Relaxed structures from a DFT study of B on Si's site next to Ga on Si's site in Si (Fd-3m)

They can include metastable forms and reference structures, such as a clean host or a free molecule. Learned potentials proposed many of the starting structures, and made any amorphous part.

A periodic cell (BGaSi254), relaxed in r2SCAN:
256
Lattice="-10.8885 10.8885 10.8885 10.8885 -10.8885 10.8885 10.8885 10.8885 -10.8885" pbc="T T T"
Si 9.526 9.526 -9.527
Si 8.165 10.888 -8.166
Si 12.245 9.524 -6.804
Si 8.157 8.165 -5.45
Si 13.609 8.166 -5.441
Si 5.448 10.89 -5.439
Si 5.44 16.321 -5.427
Si 14.968 4.09 -4.076
Si 6.802 6.802 -4.086
Si 12.243 6.806 -4.083
Si 4.083 9.528 -4.082
Si 9.516 9.526 -4.091
Si 6.814 12.248 -4.071
Si 4.083 14.963 -4.072
Si 16.331 2.728 -2.719
Si 8.161 5.442 -2.724
Si 13.604 5.458 -2.708
Si 5.444 8.165 -2.724
Si 10.87 8.169 -2.734
Si 2.721 10.889 -2.722
Si 8.181 10.889 -2.705
Si 5.444 13.604 -2.714
Si 14.971 1.361 -1.362
Si 6.802 4.08 -1.364
Si 12.243 4.083 -1.36
Si 4.084 6.797 -1.369
Si 9.523 6.802 -1.364
Si 1.36 9.527 -1.362
Si 6.806 9.526 -1.36
Si 12.23 9.516 -1.37
Si 4.082 12.246 -1.356
Si 0 -0.001 0.002
Si 2.722 2.721 0.002
Si 8.157 2.716 -0.001
Si 13.609 2.725 0
Si 5.444 5.442 -0.001
Si 10.87 5.432 0.003
Si 2.72 8.161 -0.005
Si 8.166 8.165 -0.001
Si 13.557 8.202 0.036
Si 5.443 10.886 0.002
Si 2.719 13.616 -0.005
Si 0.005 16.341 -0.001
Si 5.444 16.33 -0.001
Si 12.23 6.796 1.35
Si 9.526 -1.361 1.361
Si 1.359 1.362 1.362
Si 6.8 1.358 1.362
Si 12.246 1.361 1.358
Si 17.693 1.361 1.361
Si 4.083 4.083 1.362
Si 9.516 4.075 1.36
Si 14.966 4.086 1.366
Si 1.36 6.804 1.361
Si 6.806 6.806 1.36
Si -1.366 9.531 1.366
Si 4.082 9.525 1.359
Si 9.537 9.522 1.356
Si 6.807 12.248 1.363
Si 1.359 12.252 1.358
Si -1.354 14.982 1.36
Si 4.082 14.972 1.361
Si 1.363 17.698 1.362
Si 10.888 -2.721 2.722
Si 2.722 -0.001 2.725
Si 8.165 0 2.723
Si 13.61 0.003 2.721
Si -0.005 2.725 2.725
Si 5.448 2.727 2.724
Si 10.888 2.725 2.722
Si 16.332 2.725 2.723
Si 2.721 5.444 2.723
Si 8.181 5.46 2.723
Si 13.609 5.459 2.723
Si -0.004 8.166 2.723
Si 5.443 8.168 2.72
Si 10.93 8.212 2.727
Si 2.718 10.887 2.721
Si 8.169 10.883 2.717
Si -0.004 13.61 2.722
Si 5.442 13.61 2.722
Si 2.72 16.332 2.723
Si -0.007 19.049 2.724
Si 4.082 -4.084 4.084
Si 6.805 -1.362 4.084
Si 12.247 -1.36 4.085
Si 17.688 -1.361 4.08
Si -1.362 1.36 4.085
Si 4.085 1.364 4.084
Si 9.526 1.363 4.083
Si 14.973 1.361 4.086
Si -4.085 4.083 4.089
Si 1.36 4.083 4.085
Si 6.814 4.095 4.082
Si 12.252 4.088 4.08
Si -1.362 6.806 4.089
Si 4.082 6.809 4.08
Si 9.556 6.834 4.076
Si -4.075 9.516 4.102
Si 1.359 9.524 4.086
Si 6.807 9.528 4.082
Si -1.367 12.246 4.08
Si 4.081 12.251 4.085
Si 1.358 14.971 4.083
Si -1.374 17.684 4.082
Si 13.61 -2.721 5.444
Si -0.001 -0.001 5.447
Si 5.443 0 5.448
Si 10.884 0.003 5.448
Si -2.721 2.721 5.449
Si 2.721 2.721 5.447
Si 8.167 2.727 5.444
Si 13.61 2.725 5.444
Si 0 5.442 5.449
Si 5.444 5.452 5.438
Si 10.892 5.453 5.44
Si 2.719 8.161 5.45
Si 8.17 8.167 5.44
Si -0.004 10.888 5.444
Si 5.442 10.888 5.444
Si -2.733 13.606 5.44
Si 2.718 13.614 5.448
Si -0.006 16.33 5.444
Si 5.443 -5.442 5.45
Si 8.163 -2.722 5.45
Si -2.712 8.169 5.462
Si 6.797 -4.077 6.815
Si 12.25 -4.087 6.803
Si 4.078 -1.357 6.809
Si 9.519 -1.359 6.812
Si 1.363 1.357 6.811
Si 6.804 1.366 6.806
Si 12.249 1.363 6.805
Si -1.358 4.079 6.812
Si 4.083 4.094 6.797
Si 9.53 4.089 6.802
Si -4.081 6.802 6.808
Si 1.362 6.796 6.818
Si 6.807 6.807 6.802
Si 12.256 6.834 6.776
Si -1.354 9.526 6.816
Si 4.082 9.526 6.806
Si 9.55 9.523 6.781
Si -4.113 12.242 6.776
Si 1.358 12.249 6.805
Si 6.808 12.248 6.803
Si -1.368 14.967 6.802
Si 13.609 -5.458 8.153
Si 8.16 -5.44 8.171
Si 5.429 -2.709 8.189
Si 10.881 -2.722 8.169
Si 2.72 0.001 8.181
Si 8.151 0.005 8.181
Si 0.003 2.717 8.176
Si 5.44 2.739 8.155
Si 10.888 2.727 8.165
Si -2.721 5.442 8.17
Si 2.72 5.428 8.183
Si 8.168 5.448 8.164
Si 13.609 5.46 8.15
Si -5.444 8.165 8.166
Si 0.005 8.165 8.175
Si 5.444 8.165 8.165
Si 10.892 8.167 8.162
Si -8.163 10.883 8.163
Si -2.74 10.889 8.15
Si 2.72 10.888 8.167
Si 8.179 10.889 8.153
Si -5.446 13.606 8.162
Si -0.006 13.61 8.165
Si 6.797 -6.796 9.534
Si 12.25 -6.808 9.524
Si 9.516 -4.077 9.534
Si 4.094 1.379 9.519
Si 9.526 1.366 9.528
Si -4.081 4.08 9.53
Si 6.808 4.086 9.524
Si 12.25 4.095 9.518
Si -6.805 6.806 9.525
Si -1.359 6.802 9.53
Si 4.083 6.803 9.529
Si 9.53 6.807 9.524
Si -9.527 9.528 9.525
Si -4.085 9.526 9.525
Si 1.363 9.527 9.532
Si 6.813 9.525 9.519
Si -6.808 12.248 9.525
Si -1.374 12.248 9.518
Si 4.06 -4.054 9.557
Si 6.775 -1.339 9.557
Si -1.332 1.354 9.556
Si 1.367 4.053 9.556
Si 8.163 -8.161 10.889
Si 5.429 -5.422 10.903
Si 10.881 -5.442 10.889
Si 8.143 -2.709 10.903
Si 0.042 0.004 10.935
Si 10.884 0 10.889
Si 5.407 0.052 10.925
Si -2.719 2.717 10.889
Si 2.716 2.679 10.935
Si 8.177 2.739 10.892
Si 0.003 5.439 10.889
Si 5.444 5.443 10.888
Si -8.165 8.168 10.889
Si -2.721 8.165 10.888
Si 2.723 8.166 10.89
Si 8.167 8.165 10.888
Si -5.447 10.886 10.889
Si -0.007 10.89 10.883
Si 5.449 10.89 10.883
Si 6.813 1.379 12.238
Si -1.338 4.059 12.246
Si 4.087 4.072 12.244
Si -4.076 6.797 12.247
Si 6.803 6.803 12.249
Si -6.804 9.525 12.249
Si 4.084 9.527 12.247
Si 9.519 -6.799 12.253
Si 6.775 -4.054 12.272
Si 1.362 6.802 12.251
Ga 3.981 -1.26 12.351
Si 1.515 1.206 12.377
Si 8.151 -5.43 13.616
Si 8.15 0.001 13.612
Si 0.036 2.685 13.598
Si 5.397 2.679 13.615
Si -2.709 5.43 13.611
Si 2.726 5.44 13.606
Si 8.149 5.428 13.611
Si -5.44 8.161 13.612
Si 5.442 8.166 13.609
Si 5.407 -2.686 13.663
B 2.579 0.142 13.753
Si 1.515 -1.234 14.817
Si 3.955 1.206 14.817
Si 4.094 -4.093 14.991
Si -1.342 1.349 14.96
Si -4.081 4.08 14.971
Si 1.372 4.062 14.96
Si 6.775 4.053 14.965
Si -1.359 6.801 14.971
Si 4.081 6.802 14.97
Si 2.716 -2.676 16.29
Si 0.036 -0.013 16.296
Si 5.397 0.004 16.29
Si -2.718 2.718 16.329
Si 2.734 2.685 16.296
Si 0.003 5.439 16.329
Si 5.442 5.439 16.329
Si 4.087 -1.367 17.684
Si 1.372 1.349 17.673
Si -1.358 4.079 17.69
Si 4.086 4.059 17.67
Si 0.003 2.718 19.05
Si -1.359 1.36 20.413

A periodic cell (BGaSi254, charge -1, net moment 1 μB), relaxed in r2SCAN:
256
Lattice="-10.8885 10.8885 10.8885 10.8885 -10.8885 10.8885 10.8885 10.8885 -10.8885" pbc="T T T"
Si 9.527 9.527 -9.528
Si 8.165 10.889 -8.166
Si 12.246 9.525 -6.803
Si 10.884 5.443 -5.444
Si 8.158 8.165 -5.449
Si 5.449 10.89 -5.438
Si 5.439 16.325 -5.432
Si 14.968 4.09 -4.076
Si 6.801 6.8 -4.087
Si 12.244 6.806 -4.08
Si 4.083 9.527 -4.083
Si 9.518 9.525 -4.089
Si 6.815 12.248 -4.07
Si 4.085 14.966 -4.074
Si 10.884 2.723 -2.723
Si 16.333 2.728 -2.72
Si 8.163 5.443 -2.723
Si 13.61 5.459 -2.708
Si 5.445 8.165 -2.723
Si 10.876 8.171 -2.729
Si 2.721 10.889 -2.722
Si 8.184 10.89 -2.704
Si 5.445 13.606 -2.714
Si 14.971 1.363 -1.361
Si 6.801 4.079 -1.366
Si 12.244 4.086 -1.36
Si 4.083 6.798 -1.369
Si 9.525 6.803 -1.364
Si 6.809 9.526 -1.359
Si 12.236 9.512 -1.36
Si 4.083 12.246 -1.356
Si 0 0 -0.001
Si 2.722 2.721 -0.001
Si 8.158 2.717 -0.001
Si 13.61 2.727 0.001
Si 5.445 5.443 -0.001
Si 10.876 5.437 0.005
Si 2.721 8.162 -0.004
Si 8.171 8.168 0.002
Si 5.446 10.887 0.003
Si 2.72 13.616 -0.005
Si 0.004 16.34 -0.001
Si 12.236 6.806 1.346
Si 4.085 -1.363 1.361
Si 9.527 -1.362 1.361
Si 14.973 -1.361 1.359
Si 1.359 1.362 1.362
Si 6.8 1.358 1.361
Si 12.246 1.363 1.358
Si 17.693 1.363 1.361
Si 4.083 4.083 1.361
Si 9.518 4.077 1.359
Si 14.967 4.091 1.365
Si 1.358 6.805 1.361
Si 6.809 6.807 1.359
Si 4.083 9.526 1.359
Si 9.543 9.524 1.358
Si 6.81 12.247 1.364
Si 1.359 12.252 1.358
Si -1.356 14.98 1.359
Si 4.083 14.972 1.361
Si 1.364 17.698 1.361
Si 10.889 -2.724 2.722
Si 2.722 -0.001 2.724
Si 8.165 0 2.723
Si 13.611 0.002 2.722
Si -0.004 2.725 2.723
Si 5.449 2.728 2.724
Si 10.889 2.726 2.723
Si 16.332 2.727 2.722
Si 2.721 5.445 2.722
Si 8.184 5.462 2.724
Si 13.61 5.464 2.722
Si -0.005 8.167 2.722
Si 5.446 8.169 2.721
Si 10.942 8.216 2.729
Si 2.72 10.888 2.722
Si 8.177 10.886 2.72
Si -0.004 13.61 2.723
Si 5.445 13.61 2.722
Si 2.721 16.333 2.723
Si -0.006 19.05 2.724
Si 4.083 -4.083 4.086
Si 9.528 -4.086 4.085
Si 6.805 -1.361 4.086
Si 12.248 -1.361 4.084
Si 17.689 -1.362 4.08
Si -1.361 1.361 4.086
Si 4.085 1.364 4.085
Si 9.528 1.363 4.083
Si 14.974 1.363 4.086
Si -4.084 4.086 4.088
Si 1.361 4.082 4.086
Si 6.815 4.096 4.082
Si 12.254 4.092 4.078
Si -1.364 6.806 4.088
Si 4.083 6.81 4.08
Si 9.561 6.838 4.074
Si -4.085 9.512 4.096
Si 1.359 9.525 4.086
Si 6.81 9.53 4.081
Si -1.37 12.244 4.078
Si 4.082 12.251 4.084
Si 1.358 14.971 4.083
Si -1.374 17.683 4.082
Si 2.722 -2.721 5.449
Si 13.61 -2.724 5.444
Si 0 0 5.448
Si 5.443 0 5.449
Si 10.885 0.001 5.448
Si -2.721 2.723 5.448
Si 2.721 2.721 5.448
Si 8.167 2.726 5.445
Si 13.61 2.726 5.444
Si -0.001 5.443 5.448
Si 5.445 5.452 5.44
Si 10.893 5.455 5.44
Si 8.174 8.169 5.44
Si -0.004 10.889 5.444
Si 5.445 10.888 5.444
Si -2.733 13.606 5.44
Si 2.721 13.614 5.448
Si 5.445 -5.442 5.45
Si 8.163 -2.723 5.45
Si -2.715 8.171 5.456
Si 2.72 8.161 5.45
Si 9.528 -6.806 6.805
Si 6.797 -4.075 6.817
Si 12.247 -4.086 6.804
Si 4.079 -1.357 6.814
Si 9.52 -1.358 6.813
Si 1.366 1.356 6.814
Si 6.804 1.366 6.808
Si 12.249 1.363 6.805
Si -1.357 4.079 6.813
Si 4.085 4.092 6.8
Si 9.531 4.091 6.801
Si -4.081 6.802 6.807
Si 1.362 6.795 6.818
Si 6.81 6.809 6.801
Si 12.259 6.838 6.772
Si -1.356 9.525 6.814
Si 4.083 9.527 6.806
Si 9.551 9.532 6.781
Si -4.117 12.24 6.772
Si 1.358 12.249 6.805
Si 6.808 12.251 6.804
Si -1.369 14.967 6.801
Si 13.608 5.462 8.148
Si -2.741 10.89 8.148
Si 13.611 -5.458 8.153
Si 8.162 -5.441 8.17
Si 5.434 -2.712 8.189
Si 10.882 -2.723 8.169
Si 2.722 0 8.186
Si 8.151 0 8.181
Si 0.004 2.717 8.177
Si 5.439 2.734 8.159
Si 10.888 2.726 8.165
Si -2.721 5.443 8.169
Si 2.72 5.426 8.185
Si 8.167 5.447 8.165
Si -5.446 8.168 8.161
Si 0.004 8.165 8.174
Si 5.445 8.165 8.165
Si 10.892 8.169 8.158
Si 2.721 10.889 8.167
Si 8.179 10.888 8.153
Si -5.447 13.606 8.158
Si 9.528 -9.526 9.524
Si 6.797 -6.794 9.535
Si 12.247 -6.806 9.524
Si 9.515 -4.075 9.536
Si 12.247 -1.361 9.528
Si 4.098 1.374 9.528
Si 9.524 1.366 9.528
Si -4.078 4.079 9.532
Si 6.808 4.085 9.525
Si 12.251 4.096 9.517
Si -6.804 6.807 9.524
Si -1.357 6.8 9.532
Si 4.084 6.801 9.529
Si 9.531 6.809 9.522
Si -4.085 9.526 9.524
Si 1.364 9.527 9.532
Si 6.812 9.527 9.52
Si -6.809 12.247 9.522
Si -1.374 12.248 9.517
Si 4.058 -4.052 9.559
Si 6.773 -1.337 9.559
Si -1.328 1.351 9.561
Si 1.37 4.049 9.561
Si 8.163 -8.161 10.888
Si 5.434 -5.422 10.899
Si 10.882 -5.442 10.888
Si 2.694 -2.681 10.93
Si 8.144 -2.712 10.899
Si 0.053 0.007 10.938
Si 5.403 0.028 10.93
Si 10.883 0 10.889
Si -2.714 2.718 10.891
Si 2.715 2.668 10.938
Si 8.173 2.734 10.894
Si -5.443 5.443 10.887
Si 0.004 5.436 10.891
Si 5.442 5.439 10.89
Si -8.165 8.169 10.886
Si -2.721 8.165 10.887
Si 2.723 8.164 10.891
Si 8.167 8.165 10.887
Si -5.447 10.887 10.886
Si -0.006 10.89 10.884
Si 5.448 10.889 10.884
Si 6.804 1.374 12.235
Si 4.086 4.067 12.247
Si -4.076 6.798 12.25
Si 6.803 6.801 12.248
Si 9.52 -6.798 12.253
Si 6.773 -4.052 12.274
Si 9.519 -1.357 12.254
Si -1.337 4.059 12.254
Si 1.363 6.8 12.253
Ga 3.937 -1.215 12.396
Si 1.512 1.21 12.396
Si 8.151 -5.43 13.611
Si 5.403 -2.681 13.638
Si 8.146 0 13.61
Si 0.041 2.68 13.594
Si 5.394 2.668 13.618
Si -2.709 5.431 13.61
Si 2.724 5.433 13.608
Si 8.148 5.426 13.612
Si -5.44 8.162 13.612
Si 5.441 8.164 13.609
B 2.62 0.101 13.712
Si 1.512 -1.215 14.821
Si 3.937 1.21 14.821
Si 4.098 -4.082 14.985
Si -1.341 1.356 14.967
Si 6.772 4.049 14.962
Si -4.081 4.082 14.974
Si 1.365 4.063 14.967
Si 4.08 6.8 14.97
Si 2.715 -2.672 16.279
Si 0.041 -0.017 16.291
Si 5.394 0.007 16.279
Si -2.716 2.718 16.329
Si 2.739 2.68 16.291
Si 0.004 5.437 16.329
Si 5.441 5.436 16.329
Si 4.086 -1.364 17.678
Si 1.365 1.356 17.674
Si 4.078 4.059 17.67
Si 2.724 -0.002 19.044
Si 0.004 2.718 19.048
Si 1.363 -1.358 20.41

A periodic cell (BGaSi254, charge -2), relaxed in r2SCAN:
256
Lattice="-10.8885 10.8885 10.8885 10.8885 -10.8885 10.8885 10.8885 10.8885 -10.8885" pbc="T T T"
Si 9.527 9.527 -9.528
Si 10.892 8.169 -8.165
Si 8.166 10.89 -8.166
Si 9.533 6.808 -6.804
Si 6.811 9.525 -6.8
Si 10.893 5.45 -5.437
Si 8.18 8.168 -5.432
Si 9.528 4.083 -4.083
Si 14.969 4.094 -4.072
Si 6.808 6.804 -4.082
Si 12.253 6.809 -4.07
Si 4.083 9.526 -4.084
Si 9.548 9.524 -4.061
Si 6.802 12.251 -4.089
Si 10.893 2.729 -2.717
Si 16.336 2.724 -2.723
Si 2.726 5.439 -2.727
Si 8.175 5.45 -2.716
Si 13.622 5.466 -2.7
Si 5.447 8.167 -2.72
Si 10.928 8.18 -2.682
Si 2.72 10.889 -2.722
Si 8.164 10.892 -2.728
Si 5.442 13.623 -2.736
Si 2.718 16.327 -2.72
Si 9.533 1.362 -1.358
Si 14.971 1.365 -1.36
Si 6.808 4.084 -1.363
Si 12.253 4.096 -1.357
Si 4.082 6.804 -1.362
Si 9.54 6.811 -1.355
Si 6.811 9.527 -1.359
Si 9.526 12.241 -1.365
Si 4.085 12.255 -1.367
Si 1.359 14.965 -1.358
Si 5.446 0.003 -0.003
Si 10.892 0.001 0.003
Si 16.332 0 0.001
Si 2.723 2.721 -0.004
Si 8.18 2.734 0.002
Si 13.614 2.731 0.003
Si 5.447 5.446 0.001
Si 10.928 5.484 0.014
Si 2.721 8.167 0.001
Si 8.179 8.174 0.008
Si 5.447 10.891 -0.002
Si 2.72 13.606 0.003
Si 2.719 19.052 -0.003
Si 4.082 -1.36 1.359
Si 9.527 -1.362 1.361
Si 14.97 -1.363 1.362
Si 1.358 1.364 1.361
Si 6.811 1.366 1.359
Si 12.252 1.365 1.362
Si 17.692 1.365 1.362
Si 4.083 4.083 1.36
Si 9.548 4.105 1.358
Si 14.972 4.101 1.361
Si 1.357 6.806 1.362
Si 6.811 6.807 1.361
Si 12.308 6.874 1.351
Si 4.085 9.528 1.362
Si 9.553 9.529 1.363
Si 1.356 12.247 1.362
Si 6.812 12.248 1.361
Si 4.084 14.971 1.361
Si 1.355 17.688 1.359
Si 5.443 -2.722 2.723
Si 16.335 -2.726 2.725
Si 2.72 0.001 2.723
Si 8.166 0 2.724
Si 13.609 0.001 2.724
Si -0.006 2.728 2.721
Si 5.441 2.718 2.724
Si 10.89 2.728 2.725
Si 16.329 2.731 2.718
Si 2.72 5.444 2.722
Si 8.164 5.438 2.726
Si 13.61 5.467 2.723
Si -0.01 8.169 2.718
Si 5.447 8.164 2.725
Si 10.903 8.164 2.743
Si 2.721 10.89 2.724
Si 8.179 10.885 2.719
Si -0.006 13.608 2.725
Si 5.448 13.609 2.721
Si -2.717 16.335 2.726
Si 2.721 16.332 2.724
Si 4.082 -4.082 4.087
Si 1.364 -1.36 4.088
Si 6.804 -1.361 4.087
Si 12.246 -1.362 4.086
Si -1.362 1.362 4.086
Si 4.082 1.358 4.088
Si 9.526 1.363 4.085
Si 14.97 1.365 4.08
Si 1.359 4.084 4.086
Si 6.802 4.077 4.085
Si 12.253 4.093 4.079
Si -1.374 6.809 4.079
Si 4.085 6.799 4.089
Si 9.526 6.801 4.075
Si 1.356 9.528 4.08
Si 6.812 9.527 4.082
Si -1.372 12.245 4.079
Si 4.083 12.252 4.086
Si 1.358 14.972 4.085
Si 5.447 -5.445 5.446
Si 8.167 -2.726 5.446
Si 13.611 -2.726 5.443
Si 16.33 0.001 5.44
Si -2.728 2.729 5.439
Si 13.608 2.728 5.442
Si -0.008 5.45 5.439
Si 10.886 5.445 5.446
Si -2.763 8.18 5.405
Si 2.72 8.169 5.44
Si 8.171 8.162 5.444
Si 13.59 8.164 5.429
Si -0.006 10.891 5.442
Si 5.448 10.887 5.443
Si -2.724 13.612 5.446
Si -5.44 16.327 5.444
Si 2.726 -2.719 5.454
Si 0.002 0.002 5.45
Si 5.441 -0.004 5.454
Si 10.882 -0.002 5.45
Si 2.719 2.72 5.45
Si 8.16 2.717 5.452
Si 5.442 5.43 5.457
Si 2.723 13.616 5.45
Si 6.802 -4.08 6.811
Si 12.248 -4.088 6.804
Si 4.083 -1.362 6.824
Si 9.516 -1.359 6.816
Si 1.365 1.357 6.816
Si 6.801 1.357 6.818
Si 12.248 1.363 6.806
Si -1.362 4.084 6.804
Si 4.085 4.062 6.827
Si 9.527 4.082 6.806
Si 14.974 4.105 6.784
Si -4.089 6.811 6.792
Si 1.359 6.808 6.799
Si 6.806 6.802 6.807
Si 12.258 6.801 6.806
Si -1.383 9.525 6.784
Si 4.084 9.527 6.805
Si 9.538 9.533 6.794
Si -4.08 12.241 6.806
Si 1.358 12.251 6.806
Si 6.809 12.251 6.804
Si 8.168 -5.447 8.164
Si 5.447 -2.726 8.185
Si 10.886 -2.726 8.166
Si 2.721 0 8.189
Si 8.144 -0.012 8.189
Si -0.002 2.724 8.167
Si 5.43 2.682 8.207
Si 10.881 2.717 8.172
Si -2.728 5.45 8.157
Si 2.718 5.446 8.161
Si 8.16 5.435 8.172
Si -5.452 8.174 8.153
Si -0.013 8.168 8.153
Si 5.443 8.163 8.168
Si 10.888 8.162 8.161
Si -2.717 10.892 8.169
Si 2.721 10.89 8.166
Si 8.171 10.884 8.162
Si -5.44 13.611 8.161
Si 6.802 -6.8 9.531
Si 12.248 -6.807 9.523
Si 9.522 -4.08 9.531
Si 12.245 -1.361 9.528
Si 9.514 1.357 9.531
Si -4.082 4.084 9.524
Si 1.369 4.084 9.523
Si 6.799 4.07 9.533
Si -6.805 6.807 9.522
Si -1.363 6.804 9.524
Si 4.083 6.799 9.529
Si 9.526 6.802 9.526
Si -4.085 9.527 9.522
Si 1.355 9.525 9.521
Si 6.806 9.528 9.527
Si -6.806 12.248 9.52
Si 4.063 -4.041 9.57
Si 1.419 -1.371 9.596
Si 6.763 -1.342 9.57
Si 4.093 1.302 9.596
Si 8.167 -8.165 10.885
Si 5.447 -5.426 10.885
Si 10.886 -5.445 10.885
Si 8.148 -2.726 10.885
Si 0.015 0.02 10.886
Si 10.879 -0.004 10.892
Si -2.717 2.722 10.884
Si 2.701 2.707 10.886
Si 8.126 2.682 10.903
Si -5.445 5.446 10.885
Si -0.001 5.439 10.884
Si 5.436 5.431 10.896
Si 10.876 5.43 10.891
Si -2.724 8.167 10.885
Si 2.719 8.163 10.886
Si 8.164 8.163 10.889
Si 2.9 -2.574 11.037
Si 5.296 -0.178 11.037
B 4.145 -1.424 12.187
Si 9.509 -1.362 12.249
Si 6.736 1.302 12.239
Si 9.505 4.062 12.247
Si 1.362 6.798 12.25
Si 6.803 6.799 12.249
Si 9.516 -6.794 12.252
Si 6.763 -4.041 12.269
Si 1.405 1.317 12.26
Si -1.35 4.072 12.255
Si 4.081 4.057 12.252
Si -4.083 6.804 12.25
Si 5.296 -2.574 13.432
Ga 2.909 -0.187 13.424
Si 8.144 -5.422 13.598
Si 8.143 0 13.611
Si 0.028 2.694 13.586
Si 5.446 2.707 13.631
Si -2.718 5.439 13.606
Si 2.725 5.431 13.608
Si 0.001 8.162 13.61
Si 4.093 -4.015 14.913
Si 1.405 -1.351 14.928
Si 6.736 -1.371 14.913
Si 4.072 1.317 14.927
Si 6.801 -6.793 14.968
Si -1.341 1.356 14.967
Si -4.079 4.081 14.973
Si 1.365 4.063 14.967
Si 6.809 4.084 14.963
Si -1.36 6.801 14.973
Si 4.083 6.798 14.97
Si 5.43 -5.404 16.293
Si 0.028 -0.025 16.304
Si 5.446 0.02 16.318
Si -2.712 2.714 16.325
Si 2.747 2.694 16.304
Si 0.007 5.433 16.325
Si 4.081 -1.359 17.668
Si 1.365 1.356 17.674
Si -1.359 4.081 17.692
Si 4.077 4.072 17.683
Si 2.725 -0.003 19.042
Si 0.007 2.714 19.044
Si 1.362 -1.361 20.409
Si -1.36 1.362 20.412
Si 0.001 -0.001 21.773
